Relaxed surfaces of Er4BTe3 (Cmmm)

Miller indices refer to the conventional cell with roughly a = 8.6 Å, b = 11.8 Å, c = 4.0 Å. A slab's termination, or an adsorbate's site, needn't be the most stable one. Unless it was free, the lattice is the bulk crystal's, which may come from another functional.

A (201) slab (4 B, 16 Er and 12 Te atoms), relaxed in r2SCAN+rVV10:
32
Lattice="8.3746 0 0 -0.0746 8.3743 0 0 0 24.6411" pbc="T T F"
Te 5.192 1.025 7.561
Te 0.979 5.201 7.561
Te 1.007 1.016 7.86
Er 6.945 3.427 7.982
Er 3.365 6.975 7.982
B 5.203 5.249 8.148
Er 6.989 7.051 8.108
Er 3.221 3.25 8.361
Er 5.013 5.058 10.607
Er 4.976 1.373 10.779
Er 1.329 4.988 10.779
B 3.133 3.161 10.854
Te 7.347 3.177 10.883
Te 3.112 7.375 10.883
Te 7.328 7.394 10.959
Er 1.307 1.319 11.069
Er 3.025 3.052 13.572
Te 5.304 5.351 13.682
B 1.199 1.21 13.787
Te 5.359 1.193 13.758
Te 1.145 5.37 13.758
Er 7.731 2.997 13.862
Er 2.928 7.757 13.862
Er 7.619 7.687 14.034
Er 1.111 1.121 16.28
Er 5.643 5.694 16.533
B 7.429 7.496 16.493
Er 5.762 0.944 16.659
Er 0.892 5.77 16.659
Te 3.324 3.354 16.781
Te 7.515 3.346 17.08
Te 3.279 7.544 17.08

A (010) slab (3 B, 12 Er and 9 Te atoms), relaxed in r2SCAN+rVV10 with the first 8 atoms held:
24
Lattice="4.0763 0 0 0 8.518 0 0 0 30.563" pbc="T T F"
Er 2.038 4.259 13.588
Te 0 2.129 14.001
Te 0 6.388 14.001
Er 2.038 0 14.414
B 2.038 0 16.975
Er 0 1.749 16.975
Te 2.038 4.259 16.975
Er 0 6.769 16.975
Te 0 2.123 7.789
Te 0 6.395 7.789
Er 2.038 0 8.372
Er 2.038 4.259 8.59
Er 0 2.568 10.98
B 2.038 4.259 11.041
Er 0 5.95 10.98
Te 2.038 0 11.217
Er 2.038 0 19.536
Te 0 2.115 19.961
Te 0 6.403 19.961
Er 2.038 4.259 20.312
B 2.038 4.259 22.707
Te 2.038 0 22.949
Er 0 2.549 22.915
Er 0 5.969 22.915

A (150) slab (10 B, 40 Er and 30 Te atoms), relaxed in r2SCAN+rVV10:
80
Lattice="8.1526 0 0 0 22.1101 0 0 0 26.7376" pbc="T T F"
Te 4.073 11.007 7.472
Te 6.114 21.639 7.676
Te 8.15 6.929 8.441
Er 4.257 19.344 8.351
Er 7.971 19.35 8.354
Te 4.08 6.936 8.569
Er 2.056 9.231 8.694
Er 6.097 9.232 8.687
B 2.041 17.932 8.942
B 6.113 17.845 9.098
Er 0.014 16.204 9.364
Er 4.064 16.197 9.38
Er 2.023 5.035 9.624
Er 6.129 5.015 9.613
Te 0.022 2.844 9.685
Te 4.054 2.857 9.681
Te 2.019 13.904 9.987
Te 6.136 13.914 9.972
Er 4.082 11.566 10.499
Er 8.146 11.545 10.569
Er 6.113 0.912 10.776
Te 0.034 20.885 11.012
Te 4.042 20.887 11.008
Er 2.039 1.024 11.053
B 2.08 9.84 11.083
B 6.073 9.847 11.072
Er 2.04 18.69 11.194
Er 6.114 18.669 11.32
Er 0.004 8.234 11.396
Er 4.074 8.208 11.474
Te 0.019 16.759 12.29
Te 4.059 16.771 12.325
Te 2.029 5.761 12.383
Te 6.124 5.767 12.366
Er 0.006 3.234 12.884
Er 4.07 3.237 12.882
Er 2.041 14.795 13.2
Er 6.113 14.802 13.185
B 6.114 1.575 13.303
B 2.038 1.625 13.435
Te 0.001 12.654 13.37
Te 4.077 12.656 13.368
Er 6.117 10.516 13.538
Er 2.037 10.509 13.553
Er 4.083 22.076 13.854
Er 8.146 22.073 13.855
Te 8.135 8.539 14.412
Te 4.095 8.551 14.447
Te 2.048 19.543 14.372
Te 6.105 19.55 14.355
Er 4.08 17.077 15.341
Er 8.15 17.102 15.264
Er 2.038 6.642 15.417
Er 6.116 6.62 15.544
Er 6.116 2.176 15.684
Te 4.11 4.425 15.725
Te 8.119 4.424 15.729
B 1.997 15.463 15.665
B 6.157 15.47 15.655
Er 2.037 2.289 15.962
Er 0.006 13.744 16.239
Er 4.07 13.765 16.169
Te 2.06 11.397 16.765
Te 6.095 11.407 16.751
Te 8.13 0.343 17.057
Te 4.098 0.357 17.052
Er 2.053 20.296 17.124
Er 6.099 20.275 17.114
Er 4.09 9.106 17.374
Er 8.14 9.114 17.358
B 2.037 7.465 17.639
B 6.117 7.378 17.796
Er 6.133 16.08 18.044
Er 2.021 16.078 18.051
Te 0.004 18.374 18.168
Te 4.074 18.382 18.297
Er 0.18 5.966 18.386
Er 3.895 5.961 18.384
Te 2.037 3.671 19.062
Te 8.149 14.304 19.265

A (110) slab (4 B, 16 Er and 12 Te atoms), relaxed in r2SCAN+rVV10:
32
Lattice="7.3156 0 0 0 8.1526 0 0 0 29.1313" pbc="T T F"
Te 3.704 4.205 7.56
Te 7.305 1.862 7.839
Er 2.607 2.075 9.369
Er 2.962 6.141 9.604
Er 5.785 3.867 9.68
Er 5.743 0.172 9.766
Te 1.203 4.121 11.013
Te 1.155 8.126 11.035
B 4.847 2.058 11.185
B 4.871 6.077 11.155
Er 3.775 0.004 12.518
Er 6.913 2.04 12.597
Er 3.814 4.094 12.556
Er 6.948 6.11 12.581
Te 2.33 2.041 14.515
Te 6.038 4.075 14.579
Te 2.384 6.117 14.617
Te 5.991 8.151 14.552
Er 5.116 6.116 16.534
Er 0.9 0.018 16.575
Er 5.081 2.034 16.55
Er 0.939 4.081 16.613
B 7.182 6.134 17.946
B 7.158 2 17.976
Te 3.51 0.045 18.118
Te 3.558 4.05 18.097
Er 6.286 4.248 19.365
Er 1.752 2.065 19.527
Er 6.244 7.943 19.452
Er 2.106 6.151 19.763
Te 4.724 5.938 21.292
Te 1.009 0.129 21.571

A (041) slab (10 B, 40 Er and 30 Te atoms), relaxed in r2SCAN+rVV10 with the first 24 atoms held:
80
Lattice="8.518 0 0 0 20.1836 0 0 0 27.2928" pbc="T T F"
Er 4.259 0.137 12.112
Er 0 10.229 12.112
Te 0 4.939 12.445
B 4.259 4.939 12.445
B 0 15.031 12.445
Te 4.259 15.031 12.445
Er 4.259 9.742 12.779
Er 0 19.834 12.779
Te 2.129 1.54 13.646
Te 6.388 1.54 13.646
Er 2.51 6.586 13.646
Er 6.008 6.586 13.646
Te 2.129 11.632 13.646
Te 6.388 11.632 13.646
Er 1.749 16.678 13.646
Er 6.769 16.678 13.646
Er 4.259 3.43 14.514
Er 0 13.522 14.514
Te 0 8.232 14.848
B 4.259 8.232 14.848
B 0 18.324 14.848
Te 4.259 18.324 14.848
Er 0 2.943 15.181
Er 4.259 13.035 15.181
Te 0 18.682 7.606
Er 4.259 2.793 8.081
Er 0 13.479 8.216
Te 2.158 4.877 8.563
Te 6.359 4.877 8.563
Te 2.28 15.245 8.668
Te 6.238 15.245 8.668
B 4.259 0.248 8.871
Er 1.869 0.2 9.122
Er 6.649 0.2 9.122
Er 1.651 10.575 9.054
Er 6.867 10.575 9.054
Er 4.259 17.815 9.083
Er 0 6.46 9.958
B 4.259 1.602 10.108
Te 4.259 11.69 10.057
B 0 11.934 10.161
Er 0 16.551 10.227
Er 4.259 6.248 10.356
Te 0 1.912 10.45
Te 2.148 8.307 11.041
Te 6.37 8.307 11.041
Te 2.199 18.354 11.225
Te 6.319 18.354 11.225
Er 2.571 3.35 11.281
Er 5.947 3.35 11.281
Er 1.804 13.584 11.315
Er 6.714 13.584 11.315
Er 2.455 9.679 15.978
Er 6.063 9.679 15.978
Er 1.688 19.914 16.011
Er 6.83 19.914 16.011
Te 2.06 4.91 16.068
Te 6.458 4.91 16.068
Te 2.111 14.956 16.252
Te 6.407 14.956 16.252
Te 4.259 1.168 16.843
Er 0 17.016 16.937
Er 4.259 6.712 17.066
B 4.259 11.33 17.132
B 0 1.478 17.185
Te 0 11.574 17.235
Er 4.259 16.804 17.335
Er 2.39 2.881 18.171
Er 6.128 2.881 18.171
Er 0 5.449 18.21
Er 2.608 12.689 18.239
Er 5.91 12.689 18.239
B 0 2.832 18.422
Te 1.979 8.018 18.625
Te 6.539 8.018 18.625
Te 2.101 18.387 18.73
Te 6.417 18.387 18.73
Er 4.259 9.785 19.076
Er 0 0.287 19.211
Te 4.259 4.582 19.686

A (311) slab (5 B, 20 Er and 15 Te atoms), relaxed in r2SCAN+rVV10 with the first 14 atoms held:
40
Lattice="8.3746 0 0 -1.9095 10.786 0 0 0 26.712" pbc="T T F"
Er 5.114 3.495 11.335
Er 1.413 3.659 11.562
Te 3.195 1.365 12.213
Te 7.383 1.365 12.213
Er 3.068 9.857 12.864
Er -0.633 10.021 13.091
B 1.248 8.123 13.356
Te 5.436 8.123 13.356
Er 3.13 6.225 13.621
Er -0.571 6.388 13.848
Te 1.211 4.095 14.499
Te 5.399 4.095 14.499
Er 2.993 1.801 15.15
Er 7.667 1.965 15.377
Te 5.153 6.447 7.382
Er 6.783 4.196 8.304
Te 0.998 2.628 8.37
Er 3.41 4.462 8.734
B 5.186 2.566 9.063
Er 7.045 0.845 9.418
Er 3.313 0.887 9.351
Te 3.228 9.365 9.649
Te -0.883 9.437 9.866
Er 5.063 7.151 10.406
Te -0.92 5.418 10.96
Er 1.352 7.398 10.964
B 3.206 5.407 11.067
B 1.2 0.039 15.589
Te 5.359 0.081 15.601
Er 1.17 8.943 16.001
Er 5.771 9.076 16.146
Te 3.421 6.828 16.784
Te -0.796 6.901 17.06
Er 5.714 4.576 17.303
Er 0.963 4.519 17.4
B 7.504 2.822 17.7
Er 1.133 0.819 17.973
Te 3.347 2.932 18.16
Er 5.704 1.089 18.345
Te 1.517 9.928 18.998

A (311) slab (10 B, 40 Er and 30 Te atoms), relaxed in r2SCAN+rVV10:
80
Lattice="8.3746 0 0 -3.8191 21.5719 0 0 0 26.712" pbc="T T F"
Te 1.355 20.07 7.469
Te -2.916 19.872 7.817
Er 3.163 17.948 8.327
Er 4.722 7.002 8.432
Te 5.534 15.98 8.426
Te 7.374 5.475 8.456
Er -0.595 18.172 8.604
Er 1.497 7.263 8.867
B 1.371 16.13 9.053
B 3.186 5.37 9.182
Er -0.431 14.464 9.283
Er 1.298 3.684 9.446
Er 3.154 14.42 9.411
Er 5.091 3.648 9.559
Te 1.291 12.028 9.555
Te 3.158 1.393 9.663
Te 5.522 12.052 9.831
Te 7.38 1.486 9.953
Er 1.183 20.729 10.399
Er 3.117 9.873 10.491
Er -2.594 20.832 10.696
Er -0.622 10.097 10.948
B 1.209 8.171 11.144
Te 5.466 8.153 11.085
B -0.663 18.93 11.068
Te 3.487 18.925 11.143
Er 1.181 17.03 11.334
Er -2.458 17.201 11.4
Er 3.122 6.243 11.51
Er -0.578 6.428 11.535
Te 3.505 14.832 12.248
Te -0.738 14.867 12.191
Te 1.18 4.129 12.346
Te 5.416 4.148 12.363
Er 2.969 1.774 12.773
Er 1.097 12.589 12.767
Er 5.777 12.669 13.004
Er 7.683 1.932 13.135
B 1.174 0.067 13.356
Te 5.361 0.067 13.356
B -0.736 10.853 13.356
Te 3.452 10.853 13.356
Er -0.78 19.773 13.577
Er 1.127 9.036 13.708
Er 5.807 9.116 13.945
Er 3.934 19.931 13.939
Te 1.488 17.557 14.349
Te -2.651 17.577 14.366
Te -0.733 6.838 14.521
Te 3.398 6.873 14.464
Er -0.893 15.278 15.177
Er 3.781 15.463 15.202
Er 0.987 4.504 15.312
Er 5.722 4.675 15.378
Te 3.417 2.781 15.569
B 7.567 2.775 15.644
B 5.695 13.535 15.568
Te 1.437 13.552 15.627
Er -0.849 11.608 15.764
Er 1.123 0.873 16.016
Er 3.786 11.832 16.221
Er 5.72 0.977 16.313
Te -0.476 20.219 16.759
Te 1.382 9.653 16.881
Te 3.745 20.312 17.049
Te 5.612 9.678 17.157
Er 1.812 18.057 17.153
Er 3.749 7.285 17.301
Er -2.769 18.021 17.266
Er -1.041 7.241 17.429
B 3.717 16.335 17.53
B 5.532 5.576 17.659
Er 5.407 14.442 17.845
Er 7.498 3.533 18.108
Te 1.369 5.725 18.286
Er 2.182 14.703 18.28
Te -0.471 16.23 18.256
Er 3.741 3.757 18.385
Te 1.444 1.833 18.895
Te 5.548 1.635 19.243
